Relaxed structures: Al0.1875Ga0.8125As0.5625Sb0.4375/Al0.6875Ga0.3125As0.625Sb0.375 on GaAs(001)

Each layer is strained to the substrate's lattice, and an alloy is one quasirandom cell.

A superlattice of the two layers (Al22As26Ga26Sb22), relaxed in r2SCAN:
96
Lattice="7.9917 0 0 0 7.9917 0 0 0 36.1733" pbc="T T T"
Ga 4.118 0.103 0.765
Ga 4.029 3.904 0.808
Al 7.842 7.988 0.821
Ga 7.956 3.979 0.851
As 2.001 3.945 2.206
Sb 2.004 0.029 2.263
As 5.976 0.041 2.34
As 5.986 3.963 2.269
Ga 2.03 5.86 3.68
Ga 5.968 5.964 3.65
Ga 6.047 2.042 3.765
Ga 1.926 2.111 3.799
Sb 3.994 2.056 5.339
As 7.977 2.089 5.251
Sb 4.006 5.915 5.316
Sb 7.989 5.95 5.251
Al 0.003 0.137 6.659
Ga 3.984 7.973 6.829
Ga 7.977 3.918 6.88
Ga 4.004 3.992 7.04
Sb 1.944 0.035 8.367
Sb 6.038 0.027 8.362
As 1.952 3.955 8.37
As 6.035 3.956 8.373
Ga 1.887 5.897 9.823
Ga 6.096 5.881 9.821
Al 1.997 2.101 9.946
Ga 5.992 2.099 9.927
As 7.985 2.051 11.333
As 7.982 5.936 11.331
Sb 3.996 5.955 11.333
As 4.003 2.071 11.351
Al 7.918 0.001 12.649
Ga 4.072 0.114 12.78
Ga 0.005 3.99 12.813
Ga 3.984 3.916 12.93
As 6.045 0.038 14.186
As 6.031 3.97 14.245
Sb 1.961 0.022 14.268
As 1.954 3.949 14.31
Ga 6.017 6.011 15.563
Ga 6.083 1.993 15.668
Ga 1.991 5.897 15.746
Ga 1.877 2.067 15.852
Sb 4.073 5.979 17.246
Sb 4.045 2.01 17.251
As 7.905 2.015 17.28
Sb 7.928 5.991 17.295
Al 7.875 0.128 18.806
Al 7.85 3.882 18.827
Al 4.108 0 18.874
Al 4.145 3.993 18.898
Sb 1.981 0.046 20.347
Sb 1.988 3.957 20.335
As 6.007 0.044 20.381
As 6.014 3.957 20.425
Al 6.021 6.009 21.757
Ga 5.946 1.988 21.897
Al 1.965 5.995 21.915
Al 2.123 2.003 22.034
Sb 4.035 5.991 23.44
As 4.059 2.003 23.462
Sb 7.988 1.992 23.504
Sb 7.945 5.997 23.512
Ga 4.019 0.09 24.968
Al 4.015 3.894 24.986
Ga 7.984 0.002 25.125
Ga 7.978 3.99 25.116
As 2.05 0.031 26.452
As 5.954 0.032 26.459
As 2.042 3.958 26.455
As 5.954 3.96 26.461
Al 2.115 5.993 27.819
Ga 5.906 5.993 27.8
Al 2.006 1.992 27.922
Al 5.983 1.996 27.899
As 4.014 1.992 29.321
As 7.967 1.992 29.313
As 4.023 5.994 29.323
Sb 7.979 5.998 29.339
Al 4.08 0.002 30.734
Al 4.069 3.989 30.72
Al 7.897 3.872 30.845
Al 7.881 0.123 30.858
Sb 2.028 0.041 32.328
As 5.937 0.04 32.313
Sb 2.033 3.956 32.336
As 5.938 3.954 32.271
Al 5.966 5.971 33.647
Ga 5.892 2.021 33.785
Al 1.995 6 33.906
Al 2.147 1.992 34.02
As 4.086 2.014 35.444
Sb 7.939 1.998 35.382
Sb 4.064 5.988 35.436
Sb 7.894 5.974 35.392
